Relaxed structures: Fm-3m Rb2O(100) on Fm-3m MgSe(100)

5 cells of Rb2O(100) on 8 of MgSe(100), with [031] along [001]; the film is strained by +2.8% and +2.8% in the plane and −0.6% along its normal. The learned potential PET-MAD placed the film on the substrate, for up to three pairs of terminations. DFT then relaxed up to 6 Å on each side of the interface, with the rest of the substrate held and the rest of the film rigid, and the same atoms of each slab alone.

The interface (56 Mg, 30 O, 60 Rb and 56 Se atoms), relaxed in r2SCAN+rVV10:
202
Lattice="7.7089 7.7089 0 -7.7089 7.7089 0 0 0 53.76" pbc="T T F"
Se -1.921 1.92 7.119
Se -5.775 5.774 7.119
Se -1.921 5.774 7.119
Se 1.934 5.774 7.119
Se -5.775 9.629 7.119
Se -1.921 9.629 7.119
Se 1.933 9.629 7.119
Se -1.921 13.483 7.119
Mg -3.849 3.851 7.333
Mg 0.005 3.851 7.333
Mg -7.704 7.705 7.333
Mg -3.849 7.705 7.333
Mg 0.005 7.705 7.333
Mg 3.86 7.705 7.333
Mg -3.849 11.559 7.333
Mg 0.005 11.559 7.333
Mg -1.926 1.928 9.856
Mg 1.928 1.928 9.856
Mg -5.781 5.783 9.856
Mg -1.926 5.783 9.856
Mg 1.928 5.783 9.856
Mg 5.783 5.783 9.856
Mg -1.926 9.637 9.856
Mg 1.928 9.637 9.856
Se -0.002 3.852 9.963
Se 3.853 3.852 9.963
Se -3.856 7.706 9.963
Se -0.002 7.706 9.963
Se 3.853 7.706 9.963
Se 7.707 7.706 9.963
Se -0.002 11.561 9.963
Se 3.853 11.561 9.963
Mg 0 0 12.651
Se -1.927 1.927 12.651
Se 1.927 1.927 12.651
Mg -3.854 3.854 12.651
Mg 0 3.854 12.651
Mg 3.854 3.854 12.651
Se -5.782 5.782 12.651
Se -1.927 5.782 12.651
Se 1.927 5.782 12.651
Se 5.782 5.782 12.651
Mg -3.854 7.709 12.651
Mg 0 7.709 12.651
Mg 3.854 7.709 12.651
Se -1.927 9.636 12.651
Se 1.927 9.636 12.651
Mg 0 11.563 12.651
Se 0 0 15.376
Mg -1.927 1.927 15.376
Mg 1.927 1.927 15.376
Se -3.854 3.854 15.376
Se 0 3.854 15.376
Se 3.854 3.854 15.376
Mg -5.782 5.782 15.376
Mg -1.927 5.782 15.376
Mg 1.927 5.782 15.376
Mg 5.782 5.782 15.376
Se -3.854 7.709 15.376
Se 0 7.709 15.376
Se 3.854 7.709 15.376
Mg -1.927 9.636 15.376
Mg 1.927 9.636 15.376
Se 0 11.563 15.376
Mg 0 0 18.102
Se -1.927 1.927 18.102
Se 1.927 1.927 18.102
Mg -3.854 3.854 18.102
Mg 0 3.854 18.102
Mg 3.854 3.854 18.102
Se -5.782 5.782 18.102
Se -1.927 5.782 18.102
Se 1.927 5.782 18.102
Se 5.782 5.782 18.102
Mg -3.854 7.709 18.102
Mg 0 7.709 18.102
Mg 3.854 7.709 18.102
Se -1.927 9.636 18.102
Se 1.927 9.636 18.102
Mg 0 11.563 18.102
Se -0.004 0.005 20.807
Se 0 3.849 20.814
Se -3.855 3.857 20.802
Se 3.853 3.855 20.828
Se -3.861 7.719 20.815
Se 0.002 7.706 20.819
Se 3.856 7.702 20.79
Se -0.004 11.572 20.804
Mg -1.933 1.932 20.889
Mg 1.927 1.932 20.902
Mg -5.779 5.787 20.89
Mg -1.929 5.789 20.886
Mg 1.921 5.774 20.896
Mg -1.924 9.634 20.892
Mg 1.92 9.638 20.893
Mg -1.927 13.488 20.897
Mg -0.015 0.014 23.403
Mg -0.024 3.852 23.426
Mg -3.86 7.724 23.434
Mg 3.811 7.711 23.366
Mg 0.017 11.569 23.409
Mg 3.832 11.556 23.41
Mg 0.012 7.711 23.454
Mg -3.846 11.562 23.452
Se 1.912 1.929 23.728
Se -5.78 5.788 23.68
Se -1.934 5.786 23.655
Se 1.926 5.775 23.701
Se 5.787 5.787 23.716
Se -1.923 9.637 23.676
Se 1.923 9.64 23.662
Se 5.761 9.636 23.689
Rb 4.722 7.741 26.727
Rb -6.663 7.113 27.033
Rb 1.744 4.022 27.092
Rb -2.599 5.45 27.133
Rb -1.366 10.533 27.174
O 6.377 7.721 28.502
O -0.453 4.787 28.643
O -3.665 11.247 28.605
O -4.795 6.395 28.674
O 0.639 9.68 28.91
Rb -1.192 2.45 29.915
Rb 0.098 7.223 29.907
Rb -4.26 8.797 29.916
Rb 4.995 5.777 30.01
Rb 1.762 11.894 29.95
Rb 3.05 8.845 30.191
Rb 1.818 4.226 30.34
Rb -2.799 5.567 30.382
Rb -1.41 10.402 30.423
Rb 0.488 14.909 30.382
O 0.874 1.918 31.93
O 2.405 6.591 31.851
O -2.259 8.037 31.947
O 3.881 11.073 31.869
O -0.693 12.726 31.962
Rb -1.522 2.689 33.518
Rb 1.562 4.231 33.518
Rb -3.063 5.773 33.518
Rb 4.646 5.773 33.518
Rb 0.02 7.315 33.518
Rb -4.605 8.857 33.518
Rb 3.104 8.857 33.518
Rb -1.522 10.398 33.518
Rb 1.562 11.94 33.518
Rb 0.02 15.024 33.518
O -0.751 5.002 35.185
O -5.376 6.544 35.185
O 5.417 8.086 35.185
O 0.791 9.627 35.185
O -3.834 11.169 35.185
Rb -1.522 2.689 36.852
Rb 1.562 4.231 36.852
Rb -3.063 5.773 36.852
Rb 4.646 5.773 36.852
Rb 0.02 7.315 36.852
Rb -4.605 8.857 36.852
Rb 3.104 8.857 36.852
Rb -1.522 10.398 36.852
Rb 1.562 11.94 36.852
Rb 0.02 15.024 36.852
O 0.791 1.919 38.519
O 2.333 6.544 38.519
O -2.292 8.086 38.519
O 3.875 11.169 38.519
O -0.751 12.711 38.519
Rb -1.522 2.689 40.186
Rb 1.562 4.231 40.186
Rb -3.063 5.773 40.186
Rb 4.646 5.773 40.186
Rb 0.02 7.315 40.186
Rb -4.605 8.857 40.186
Rb 3.104 8.857 40.186
Rb -1.522 10.398 40.186
Rb 1.562 11.94 40.186
Rb 0.02 15.024 40.186
O -0.755 5.004 41.824
O -5.38 6.546 41.824
O 5.413 8.088 41.824
O 0.787 9.629 41.824
O -3.838 11.171 41.824
Rb -1.527 2.691 43.348
Rb 4.64 5.774 43.348
Rb 0.015 7.316 43.348
Rb -4.611 8.858 43.348
Rb 1.556 11.941 43.348
Rb 1.561 4.234 43.818
Rb -3.065 5.776 43.818
Rb 3.103 8.859 43.818
Rb -1.523 10.401 43.818
Rb 0.019 15.027 43.818
O 0.79 1.926 45.15
O 2.331 6.551 45.15
O -2.294 8.093 45.15
O 3.873 11.177 45.15
O -0.752 12.718 45.15
Rb -1.482 2.707 46.626
Rb 4.685 5.79 46.626
Rb 0.06 7.332 46.626
Rb -4.566 8.874 46.626
Rb 1.602 11.957 46.626

The strained slab of Fm-3m Rb2O(100) alone (30 O and 60 Rb atoms), relaxed in r2SCAN+rVV10:
90
Lattice="7.7089 7.7089 0 -7.7089 7.7089 0 0 0 33.6" pbc="T T F"
Rb 1.364 9.29 6.897
Rb -2.512 10.856 7.213
Rb 0.943 4.25 7.315
Rb -3.277 6.052 7.335
Rb -0.136 14.947 7.36
O -0.271 9.994 8.557
O 3.201 3.641 8.781
O -1.069 5.244 8.78
O -5.574 6.522 8.784
O 5.587 8.037 9.017
Rb -1.591 2.784 10.135
Rb 4.42 5.836 10.116
Rb -0.358 7.559 10.133
Rb -4.976 8.951 10.113
Rb 1.175 11.919 10.097
Rb 3.187 8.889 10.406
Rb 1.282 4.504 10.568
Rb -3.367 5.776 10.551
Rb -2.018 10.505 10.569
Rb -0.106 15.009 10.613
O 2.323 6.668 12.027
O 3.809 11.116 12.021
O 0.74 1.982 12.117
O -2.384 8.085 12.092
O -0.829 12.671 12.101
Rb -1.524 2.686 13.711
Rb 1.559 4.227 13.711
Rb -3.066 5.769 13.711
Rb 4.643 5.769 13.711
Rb 0.017 7.311 13.711
Rb -4.608 8.853 13.711
Rb 3.101 8.853 13.711
Rb -1.524 10.394 13.711
Rb 1.559 11.936 13.711
Rb 0.017 15.02 13.711
O -0.753 4.998 15.378
O -5.379 6.54 15.378
O 5.414 8.082 15.378
O 0.788 9.624 15.378
O -3.837 11.165 15.378
Rb -1.524 2.686 17.045
Rb 1.559 4.227 17.045
Rb -3.066 5.769 17.045
Rb 4.643 5.769 17.045
Rb 0.017 7.311 17.045
Rb -4.608 8.853 17.045
Rb 3.101 8.853 17.045
Rb -1.524 10.394 17.045
Rb 1.559 11.936 17.045
Rb 0.017 15.02 17.045
O 0.788 1.915 18.712
O 2.33 6.54 18.712
O -2.295 8.082 18.712
O 3.872 11.165 18.712
O -0.754 12.707 18.712
Rb -1.524 2.686 20.379
Rb 1.559 4.227 20.379
Rb -3.066 5.769 20.379
Rb 4.643 5.769 20.379
Rb 0.017 7.311 20.379
Rb -4.608 8.853 20.379
Rb 3.101 8.853 20.379
Rb -1.524 10.394 20.379
Rb 1.559 11.936 20.379
Rb 0.017 15.02 20.379
O -0.758 5 22.017
O -5.383 6.542 22.017
O 5.41 8.084 22.017
O 0.784 9.626 22.017
O -3.841 11.167 22.017
Rb -1.53 2.687 23.541
Rb 4.637 5.77 23.541
Rb 0.012 7.312 23.541
Rb -4.614 8.854 23.541
Rb 1.554 11.937 23.541
Rb 1.558 4.23 24.011
Rb -3.067 5.772 24.011
Rb 3.1 8.856 24.011
Rb -1.526 10.397 24.011
Rb 0.016 15.023 24.011
O 0.787 1.922 25.343
O 2.329 6.548 25.343
O -2.297 8.089 25.343
O 3.87 11.173 25.343
O -0.755 12.715 25.343
Rb -1.485 2.703 26.819
Rb 4.682 5.787 26.819
Rb 0.057 7.328 26.819
Rb -4.568 8.87 26.819
Rb 1.599 11.954 26.819
